Relaxed point defects in MoRu7 (P-6m2)

Each is one defect in a periodic cell, named by the atoms that it adds and removes. Nearby atoms may have rearranged, and its site needn't be the most stable one. Unless it was free, the lattice is the bulk crystal's, which may come from another functional.

One Mo vacancy (Mo5Ru42), relaxed in r2SCAN:
47
Lattice="0 -9.4152 0 -8.1538 4.7076 0 -2.7179 -4.7076 -8.5851" pbc="T T T"
Ru -4.051 -11.78 -8.579
Ru -8.176 -9.432 -8.579
Mo -5.436 -9.415 -8.574
Ru -4.081 -7.034 -8.579
Ru -8.151 -6.292 -6.45
Ru -2.719 -6.233 -6.45
Ru -9.528 -3.918 -6.45
Ru -6.783 -3.913 -6.45
Ru -4.039 -3.944 -6.45
Ru -9.55 0.762 -6.45
Ru -2.718 -10.996 -6.443
Ru -6.805 -8.62 -6.439
Ru -4.063 -8.627 -6.439
Ru -5.426 -6.272 -6.443
Ru -8.163 -1.563 -6.443
Ru -5.44 -1.583 -6.439
Mo -8.154 -4.708 -4.355
Ru -2.706 -9.436 -4.285
Ru -6.783 -7.041 -4.285
Ru -4.089 -7.041 -4.301
Ru -5.436 -4.714 -4.293
Ru -9.508 -2.351 -4.293
Ru -6.819 -2.354 -4.285
Ru -4.053 -2.354 -4.301
Ru -1.364 -2.351 -4.293
Ru -8.166 -0.021 -4.301
Mo -5.436 0 -4.293
Mo -2.718 -4.708 -4.23
Ru -1.321 -8.653 -2.135
Ru -4.067 -8.62 -2.146
Ru -5.446 -6.272 -2.142
Ru -2.721 -6.292 -2.135
Ru -8.153 -6.233 -2.135
Ru -6.833 -3.944 -2.135
Ru -4.089 -3.913 -2.135
Ru -1.344 -3.918 -2.135
Ru -8.153 -1.58 -2.142
Ru -5.432 -1.583 -2.146
Ru -2.709 -1.563 -2.142
Ru -6.809 0.788 -2.146
Ru 0 -4.746 0
Ru -6.821 -2.364 -0.007
Ru -4.044 -2.335 0
Mo -5.436 0 -0.011
Ru -2.696 -0.017 -0.007
Ru -6.791 2.381 -0.007
Ru -4.11 2.373 0

One interstitial H atom (HMo6Ru42), relaxed in r2SCAN with the lattice free:
49
Lattice="0 0 -8.5978 0 -9.4221 0 -8.1597 4.711 0" pbc="T T T"
Ru -1.372 -8.626 -6.451
Ru -5.429 -6.279 -6.458
Ru -2.713 -6.303 -6.451
Ru -6.775 -3.915 -6.451
Ru -4.092 -3.916 -6.451
Ru -1.339 -3.918 -6.459
Ru -8.153 -1.576 -6.458
Ru -5.433 -1.592 -6.451
Ru -2.717 -1.568 -6.458
Ru -6.807 0.793 -6.459
Ru -4.055 0.795 -6.451
Ru -8.153 3.124 -6.459
Ru -4.095 -7.051 -4.301
Ru -1.328 -7.056 -4.301
Mo -8.153 -4.702 -4.307
Ru -5.43 -4.739 -4.301
Mo -2.722 -4.716 -4.307
Ru -6.818 -2.345 -4.301
Ru -4.051 -2.34 -4.301
Ru -1.401 -2.328 -4.319
Ru -8.153 -0.055 -4.319
Mo -5.425 -0.005 -4.307
Ru -2.716 -0.027 -4.301
Ru -6.746 2.383 -4.319
H -8.153 1.57 -3.299
Ru -1.371 -8.626 -2.155
Ru -5.424 -6.277 -2.15
Ru -2.714 -6.302 -2.155
Ru -6.776 -3.915 -2.155
Ru -4.092 -3.917 -2.155
Ru -8.153 -1.581 -2.15
Ru -5.432 -1.591 -2.155
Ru -2.722 -1.566 -2.15
Ru -4.055 0.794 -2.155
Ru -1.358 -3.929 -2.132
Ru -6.788 0.782 -2.132
Ru -8.153 3.146 -2.132
Ru -4.095 -7.052 -0.004
Ru -1.33 -7.055 -0.004
Mo -8.153 -4.708 0
Ru -5.432 -4.738 -0.004
Mo -2.716 -4.713 0
Ru -6.817 -2.344 -0.004
Ru -4.051 -2.341 -0.004
Ru -1.383 -2.339 -0.001
Ru -8.153 -0.035 -0.001
Mo -5.43 -0.002 0
Ru -2.715 -0.027 -0.004
Ru -6.763 2.372 -0.001

One interstitial C atom (CMo8Ru56), relaxed in r2SCAN with the lattice free:
65
Lattice="0 0 8.6273 5.4455 9.4318 0 -10.8909 0 0" pbc="T T T"
Mo -5.451 0.004 0
Mo -0.006 0.043 0.006
Ru -5.451 4.614 0.028
Mo -2.695 4.701 0.006
Mo 2.683 4.701 0.006
Ru -3.998 7.131 0.028
Ru 3.986 7.131 0.028
Ru -9.515 0.806 2.147
Ru -1.388 0.806 2.147
Ru -8.178 3.122 2.147
Ru -2.725 3.122 2.147
Ru -1.343 5.516 2.147
Ru 1.331 5.516 2.147
Ru -6.833 0.801 2.151
Ru -4.07 0.801 2.151
Ru -5.451 3.133 2.179
Ru -0.006 3.148 2.15
Ru -6.806 5.51 2.18
Ru -4.097 5.51 2.18
Ru -0.006 7.841 2.151
Ru -5.451 7.856 2.18
Ru -2.716 7.871 2.179
Ru 2.704 7.871 2.179
Mo -5.451 0.004 4.308
Mo -0.006 0.023 4.271
Ru -6.79 2.373 4.306
Ru -4.113 2.373 4.306
Ru -1.344 2.375 4.307
Ru 1.332 2.375 4.307
Ru -5.451 4.673 4.295
Mo -2.712 4.711 4.271
Ru -0.006 4.693 4.307
Mo 2.701 4.711 4.271
Ru -4.049 7.101 4.295
Ru -1.389 7.092 4.306
Ru 1.377 7.092 4.306
Ru 4.037 7.101 4.295
Ru -2.727 9.41 4.306
Ru 2.715 9.41 4.306
Ru -6.859 5.479 6.418
Ru -4.044 5.479 6.418
Ru -5.451 7.917 6.418
Ru -9.519 0.798 6.465
Ru -6.833 0.801 6.464
Ru -4.07 0.801 6.464
Ru -1.384 0.798 6.465
Ru -8.172 3.13 6.465
Ru -5.451 3.112 6.454
Ru -2.73 3.13 6.465
Ru -0.006 3.148 6.462
Ru -1.352 5.517 6.465
Ru 1.341 5.517 6.465
Ru -0.006 7.841 6.464
Ru -2.698 7.882 6.454
Ru 2.686 7.882 6.454
C -5.451 6.292 7.591
Ru -6.785 2.374 8.618
Ru -4.118 2.374 8.618
Ru -1.343 2.376 8.618
Ru 1.331 2.376 8.618
Ru -0.006 4.692 8.618
Ru -1.391 7.096 8.618
Ru 1.379 7.096 8.618
Ru -2.725 9.406 8.618
Ru 2.713 9.406 8.618

One interstitial B atom (BMo8Ru56), relaxed in r2SCAN with the lattice free:
65
Lattice="0 0 8.6308 5.4462 9.433 0 -10.8923 0 0" pbc="T T T"
Mo 0.001 0.022 0.034
Ru -5.445 4.669 0.007
Mo -2.704 4.706 0.034
Mo 2.705 4.706 0.034
Ru -4.043 7.099 0.007
Ru 4.044 7.099 0.007
Ru -5.445 3.124 2.12
Ru -6.801 5.506 2.129
Ru -4.09 5.506 2.129
Ru -5.445 7.854 2.129
Ru -2.704 7.871 2.12
Ru 2.706 7.871 2.12
Ru -9.509 0.801 2.157
Ru -6.825 0.797 2.151
Ru -4.066 0.797 2.151
Ru -1.382 0.801 2.157
Ru -8.171 3.119 2.157
Ru -2.72 3.119 2.157
Ru 0.001 3.145 2.155
Ru -1.337 5.513 2.157
Ru 1.339 5.513 2.157
Ru 0.001 7.84 2.151
Mo -5.445 0 4.307
Mo 0.001 0.026 4.305
Ru -6.782 2.365 4.315
Ru -4.109 2.365 4.315
Ru -1.337 2.372 4.313
Ru 1.338 2.372 4.313
Ru -5.445 4.596 4.255
Mo -2.7 4.704 4.305
Ru 0.001 4.689 4.313
Mo 2.701 4.704 4.305
Ru -3.98 7.135 4.255
Ru -1.379 7.094 4.315
Ru 1.38 7.094 4.315
Ru 3.981 7.135 4.255
Ru -2.715 9.408 4.315
Ru 2.716 9.408 4.315
B -5.445 6.289 5.347
Ru -9.512 0.797 6.467
Ru -6.825 0.797 6.47
Ru -4.066 0.797 6.47
Ru -1.379 0.797 6.467
Ru -8.169 3.123 6.467
Ru -5.445 3.118 6.474
Ru -2.722 3.123 6.467
Ru 0.001 3.145 6.47
Ru -6.861 5.471 6.538
Ru -4.03 5.471 6.538
Ru -1.342 5.513 6.467
Ru 1.343 5.513 6.467
Ru 0.001 7.84 6.47
Ru -5.445 7.924 6.538
Ru -2.7 7.874 6.474
Ru 2.701 7.874 6.474
Mo -5.445 0 8.624
Ru -6.785 2.369 8.627
Ru -4.106 2.369 8.627
Ru -1.337 2.372 8.627
Ru 1.338 2.372 8.627
Ru 0.001 4.689 8.627
Ru -1.381 7.089 8.627
Ru 1.383 7.089 8.627
Ru -2.721 9.408 8.627
Ru 2.722 9.408 8.627

One interstitial N atom (Mo8NRu56), relaxed in r2SCAN with the lattice free:
65
Lattice="-0.0007 -0.0004 8.6207 5.4494 9.4348 -0.0009 -5.4461 9.4329 0" pbc="T T T"
Ru -1.323 2.395 0.02
Ru -4.024 7.074 0.02
Ru 1.371 7.07 0.023
Mo -5.349 9.478 0.044
Ru 2.658 9.454 0.034
Ru -1.322 11.803 0.002
Ru -1.366 16.425 0.034
Ru 0.012 3.148 2.154
Ru -1.332 5.509 2.154
Ru 1.349 5.505 2.155
Ru 0.005 7.833 2.155
Ru 2.722 7.85 2.182
Ru -2.705 7.854 2.154
Ru -4.04 10.234 2.175
Ru -1.366 10.225 2.154
Ru 1.382 10.229 2.175
Ru 4.081 10.244 2.16
Ru -2.711 12.554 2.154
Ru 0.012 12.574 2.155
Ru 2.734 12.557 2.159
Ru -1.334 14.932 2.175
Ru 1.359 14.939 2.159
Ru 0.029 17.262 2.16
Ru -1.327 2.374 4.293
Ru 1.347 2.368 4.312
Mo -2.716 4.71 4.307
Ru 0.007 4.683 4.312
Ru -4.044 7.081 4.293
Ru -1.377 7.082 4.312
Ru 1.381 7.075 4.29
Ru 4.07 7.073 4.297
Mo -5.416 9.44 4.271
Ru -2.713 9.4 4.312
Mo 0.007 9.434 4.305
Ru 2.724 9.406 4.297
Ru -1.327 11.801 4.311
Ru 1.343 11.804 4.306
Mo -2.71 14.139 4.305
Ru 0.01 14.111 4.306
Ru 2.614 7.787 6.429
Ru 1.354 10.247 6.442
Ru 4.078 10.338 6.424
Ru -1.332 14.899 6.442
Ru 0.109 17.213 6.424
Ru -0.005 3.126 6.461
Ru -1.335 5.508 6.464
Ru 1.348 5.525 6.464
Ru 0.022 7.823 6.464
Ru -2.732 7.85 6.461
Ru -4.034 10.238 6.459
Ru -1.374 10.225 6.465
Ru -2.715 12.548 6.465
Ru 2.739 12.546 6.464
Ru 0.01 12.573 6.464
Ru 1.351 14.949 6.464
N 4.089 8.639 7.472
Ru 1.348 2.363 8.62
Mo -2.718 4.709 8.619
Ru 0.007 4.686 8.615
Ru -1.376 7.081 8.615
Ru -2.717 9.404 8.62
Mo 0.012 9.432 8.616
Ru 1.345 11.786 8.617
Mo -2.709 14.145 8.616
Ru -0.004 14.122 8.617

One interstitial F atom (FMo8Ru56), relaxed in r2SCAN with the lattice free:
65
Lattice="0 -0.0001 8.671 5.4538 9.4271 -0.0001 -5.4538 9.4271 -0.0001" pbc="T T T"
Ru 0.001 4.685 0.003
Ru -1.357 7.079 0.002
Ru 1.358 7.079 0.002
Ru -1.34 11.79 0
Ru 1.342 11.79 0
Ru -3.862 6.952 0.134
Ru 3.864 6.952 0.134
Mo 0.001 0.238 0.17
Ru 0.001 3.141 2.185
Ru -1.334 5.497 2.18
Ru 1.335 5.497 2.18
Ru 0.001 7.83 2.177
Ru -2.667 7.87 2.185
Ru 2.668 7.87 2.185
Ru -4.035 10.237 2.177
Ru -1.377 10.219 2.171
Ru 1.378 10.219 2.171
Ru 4.036 10.237 2.177
Ru -2.721 12.541 2.174
Ru 2.722 12.541 2.174
Ru 0.001 12.56 2.17
Ru -1.354 14.88 2.197
Ru 1.355 14.88 2.197
Ru 0.001 17.249 2.158
Mo 0.001 0.056 4.241
Ru -3.999 7.04 4.24
Ru 4 7.04 4.24
Ru -1.342 2.367 4.334
Ru 1.343 2.367 4.334
Ru 0.001 4.681 4.344
Ru -1.373 7.071 4.334
Ru 1.375 7.071 4.334
Ru -2.719 9.396 4.348
Mo 0.001 9.428 4.34
Ru 2.72 9.396 4.348
Ru -1.336 11.786 4.338
Ru 1.338 11.786 4.338
Mo -2.731 14.128 4.343
Ru 0.001 14.094 4.337
Mo 2.732 14.128 4.343
Ru 0.001 17.266 6.044
Ru 0.001 3.12 6.504
Ru -1.341 5.504 6.505
Ru 1.343 5.504 6.505
Ru -2.715 7.826 6.483
Ru 0.001 7.82 6.507
Ru 2.716 7.826 6.483
Ru -4.079 10.218 6.489
Ru -1.381 10.215 6.506
Ru 1.382 10.215 6.506
Ru 4.08 10.218 6.489
Ru -2.722 12.534 6.498
Ru 2.723 12.534 6.498
Ru 0.001 12.557 6.505
Ru -1.35 14.933 6.478
Ru 1.352 14.933 6.478
F 0.001 17.294 7.995
Ru -1.354 2.371 8.659
Ru 1.356 2.371 8.659
Ru -2.726 9.386 8.662
Mo 0.001 9.423 8.669
Ru 2.727 9.386 8.662
Mo -2.73 14.123 8.666
Ru 0.001 14.108 8.651
Mo 2.731 14.123 8.666

One interstitial O atom (Mo8ORu56), relaxed in r2SCAN with the lattice free:
65
Lattice="0 0 8.6593 5.445 9.431 0 -10.8899 0 0" pbc="T T T"
Ru -1.356 2.376 0.011
Ru 1.344 2.376 0.011
Ru -4.062 7.065 0.011
Ru 4.05 7.065 0.011
Ru -2.713 9.402 0.011
Ru 2.701 9.402 0.011
Mo 5.439 9.425 0.387
Ru -5.451 3.137 2.148
Ru -0.006 3.155 2.146
Ru -2.713 7.844 2.146
Ru 2.702 7.844 2.146
Ru -9.473 0.815 2.21
Ru -6.82 0.792 2.164
Ru -4.082 0.792 2.164
Ru -1.428 0.815 2.21
Ru -8.167 3.124 2.164
Ru -2.735 3.124 2.164
Ru -6.797 5.496 2.164
Ru -4.104 5.496 2.164
Ru -1.344 5.509 2.154
Ru 1.332 5.509 2.154
Ru -5.451 7.782 2.21
Ru -0.006 7.826 2.154
Ru -6.783 2.368 4.313
Ru -4.119 2.368 4.313
Ru -1.343 2.395 4.32
Ru 1.331 2.395 4.32
Ru -5.451 4.675 4.313
Mo -2.73 4.709 4.32
Ru -0.006 4.69 4.314
Mo 2.718 4.709 4.32
Ru -4.04 7.067 4.32
Ru -1.384 7.077 4.314
Ru 1.372 7.077 4.314
Ru 4.028 7.067 4.32
Ru -2.703 9.382 4.32
Mo -0.006 9.426 4.32
Ru 2.691 9.382 4.32
Mo 5.439 9.425 4.3
Ru -9.379 0.869 6.371
Ru -1.522 0.869 6.371
Ru -5.451 7.674 6.371
Ru -6.82 0.79 6.491
Ru -4.082 0.79 6.491
Ru -8.168 3.125 6.491
Ru -5.451 3.137 6.485
Ru -2.734 3.125 6.491
Ru -0.006 3.159 6.483
Ru -6.799 5.497 6.491
Ru -4.103 5.497 6.491
Ru -1.346 5.508 6.488
Ru 1.334 5.508 6.488
Ru -2.71 7.842 6.483
Ru -0.006 7.828 6.488
Ru 2.698 7.842 6.483
O 5.439 9.425 7.143
Ru -0.006 4.684 8.648
Ru -1.389 7.08 8.648
Ru 1.377 7.08 8.648
Ru -6.791 2.364 8.65
Ru -4.111 2.364 8.65
Ru -5.451 4.685 8.65
Mo -2.728 4.709 8.651
Mo 2.716 4.709 8.651
Mo -0.006 9.425 8.651

One interstitial P atom (Mo8PRu56), relaxed in r2SCAN with the lattice free:
65
Lattice="0 0 8.6544 5.4678 9.4705 0 -10.9356 0 0" pbc="T T T"
Ru -1.341 2.382 0
Ru 1.342 2.382 0
Ru -5.467 4.676 0.02
Ru 0.001 4.706 0
Ru -4.049 7.133 0.02
Ru 4.05 7.133 0.02
Mo 0.001 0.039 0.071
Mo -2.699 4.716 0.071
Mo 2.701 4.716 0.071
Ru -6.853 0.8 2.148
Ru -4.082 0.8 2.148
Ru -5.467 3.11 2.091
Ru -6.832 5.526 2.124
Ru -4.103 5.526 2.124
Ru -5.467 7.889 2.124
Ru -2.693 7.916 2.091
Ru 0.001 7.871 2.148
Ru 2.694 7.916 2.091
Ru -9.543 0.811 2.168
Ru -1.391 0.811 2.168
Ru -8.207 3.125 2.168
Ru -2.727 3.125 2.168
Ru 0.001 3.157 2.164
Ru -1.335 5.536 2.168
Ru 1.337 5.536 2.168
Ru -5.467 4.485 4.208
Ru -3.883 7.228 4.208
Ru 3.884 7.228 4.208
Mo -5.467 0 4.314
Mo 0.001 0.044 4.314
Ru -6.814 2.349 4.331
Ru -4.12 2.349 4.331
Ru -1.342 2.382 4.329
Ru 1.343 2.382 4.329
Mo -2.695 4.714 4.314
Ru 0.001 4.707 4.329
Mo 2.697 4.714 4.314
Ru -1.36 7.13 4.331
Ru 1.362 7.13 4.331
Ru -2.707 9.463 4.331
Ru 2.709 9.463 4.331
P -5.467 6.314 5.28
Ru -9.551 0.807 6.482
Ru -6.853 0.8 6.492
Ru -4.082 0.8 6.492
Ru -1.384 0.807 6.482
Ru -8.208 3.133 6.482
Ru -5.467 3.113 6.493
Ru -2.727 3.133 6.482
Ru 0.001 3.157 6.489
Ru -1.342 5.531 6.482
Ru 1.344 5.531 6.482
Ru -2.695 7.914 6.493
Ru 0.001 7.871 6.492
Ru 2.697 7.914 6.493
Ru -6.94 5.464 6.626
Ru -3.994 5.464 6.626
Ru -5.467 8.014 6.626
Mo -5.467 0 8.645
Ru -6.816 2.375 8.649
Ru -4.118 2.375 8.649
Ru -1.382 7.115 8.649
Ru 1.383 7.115 8.649
Ru -2.731 9.451 8.649
Ru 2.732 9.451 8.649

One interstitial Li atom (LiMo8Ru56), relaxed in r2SCAN with the lattice free:
65
Lattice="0 0 8.6346 5.4491 9.438 0 -10.8981 0 0" pbc="T T T"
Mo 0.001 0.029 0.032
Ru -5.448 4.671 0.006
Mo -2.699 4.705 0.032
Mo 2.7 4.705 0.032
Ru -4.045 7.103 0.006
Ru 4.046 7.103 0.006
Ru -6.825 0.795 2.146
Ru -4.072 0.795 2.146
Ru -5.448 3.112 2.116
Ru -6.804 5.509 2.144
Ru -4.092 5.509 2.144
Ru 0.001 7.849 2.146
Ru -5.448 7.858 2.144
Ru -2.694 7.882 2.116
Ru 2.695 7.882 2.116
Ru -9.515 0.801 2.158
Ru -1.382 0.801 2.158
Ru -8.175 3.121 2.158
Ru -2.721 3.121 2.158
Ru 0.001 3.146 2.161
Ru -1.339 5.516 2.158
Ru 1.34 5.516 2.158
Ru -5.448 4.555 4.2
Ru -3.944 7.161 4.2
Ru 3.945 7.161 4.2
Mo -5.448 0 4.313
Mo 0.001 -0.001 4.313
Ru -6.788 2.357 4.318
Ru -4.109 2.357 4.318
Ru -1.338 2.373 4.316
Ru 1.339 2.373 4.316
Mo -2.724 4.72 4.313
Ru 0.001 4.692 4.316
Mo 2.726 4.72 4.313
Ru -1.371 7.099 4.318
Ru 1.372 7.099 4.318
Ru -2.711 9.42 4.318
Ru 2.712 9.42 4.318
Li -5.448 6.292 5.343
Ru -9.514 0.802 6.464
Ru -6.826 0.796 6.473
Ru -4.07 0.796 6.473
Ru -1.383 0.802 6.464
Ru -8.176 3.12 6.464
Ru -5.448 3.145 6.469
Ru -2.721 3.12 6.464
Ru 0.001 3.146 6.472
Ru -1.338 5.516 6.464
Ru 1.339 5.516 6.464
Ru 0.001 7.847 6.473
Ru -2.723 7.866 6.469
Ru 2.724 7.866 6.469
Ru -6.892 5.459 6.609
Ru -4.005 5.459 6.609
Ru -5.448 7.959 6.609
Mo -5.448 0 8.624
Ru -6.79 2.368 8.63
Ru -4.107 2.368 8.63
Ru -1.335 2.375 8.632
Ru 1.337 2.375 8.632
Ru 0.001 4.689 8.632
Ru -1.379 7.092 8.63
Ru 1.381 7.092 8.63
Ru -2.721 9.416 8.63
Ru 2.723 9.416 8.63

One interstitial Co atom (CoMo8Ru56), relaxed in r2SCAN with the lattice free:
65
Lattice="0.0214 -0.0059 8.6838 5.4628 9.452 0.0071 -5.4612 9.4511 -0.0201" pbc="T T T"
Ru -1.34 2.361 0.001
Ru 0 4.69 -0.002
Mo 2.707 4.699 0.005
Ru 1.362 7.105 0.001
Ru -2.72 9.418 -0.013
Mo 0.003 9.453 -0.002
Ru -1.337 11.824 -0.009
Ru 1.335 11.829 -0.003
Mo 0.013 18.874 0
Ru 3.913 7.059 0.11
Ru -3.746 7.022 0.405
Ru 4.067 10.246 2.132
Ru -4.034 10.257 2.099
Ru -2.725 12.577 2.148
Ru -1.346 14.937 2.146
Ru 0.009 3.159 2.164
Ru -1.328 5.533 2.184
Ru 1.344 5.517 2.174
Ru 0.015 7.857 2.196
Ru 2.688 7.898 2.195
Ru 1.393 10.25 2.163
Ru -1.367 10.259 2.176
Ru 0.005 12.611 2.167
Ru 2.74 12.572 2.157
Ru -0.014 17.303 2.168
Ru -2.595 7.979 2.294
Ru 1.336 14.89 2.258
Mo 0.062 0.14 4.124
Ru -1.333 2.378 4.317
Ru 1.358 2.389 4.337
Mo -2.685 4.698 4.289
Ru 0.009 4.698 4.349
Mo 2.732 4.716 4.348
Ru 3.999 7.034 4.251
Ru -4.057 7.097 4.311
Ru 1.374 7.096 4.34
Ru 2.739 9.431 4.342
Mo 0.014 9.455 4.35
Ru -1.336 11.82 4.335
Ru 1.353 11.816 4.331
Ru -0.023 14.116 4.349
Ru -1.379 7.091 4.369
Ru -2.73 9.442 4.384
Ru -0.272 17.643 6.015
Ru 1.419 14.795 6.366
Ru 0.001 3.131 6.513
Ru -1.35 5.509 6.524
Ru 1.362 5.524 6.512
Ru -0.014 7.843 6.513
Ru 2.676 7.846 6.513
Ru -2.735 7.864 6.51
Ru -4.068 10.245 6.513
Ru -1.383 10.23 6.517
Ru 1.381 10.243 6.505
Ru -2.722 12.569 6.503
Ru 0.004 12.566 6.501
Ru 2.748 12.559 6.515
Ru -1.379 14.94 6.5
Ru 4.062 10.315 6.555
Co 0.382 16.426 7.542
Ru 1.358 2.352 8.67
Ru -1.297 7.099 8.671
Ru 2.746 9.402 8.671
Ru 0.031 14.115 8.657
Mo 2.769 14.121 8.677
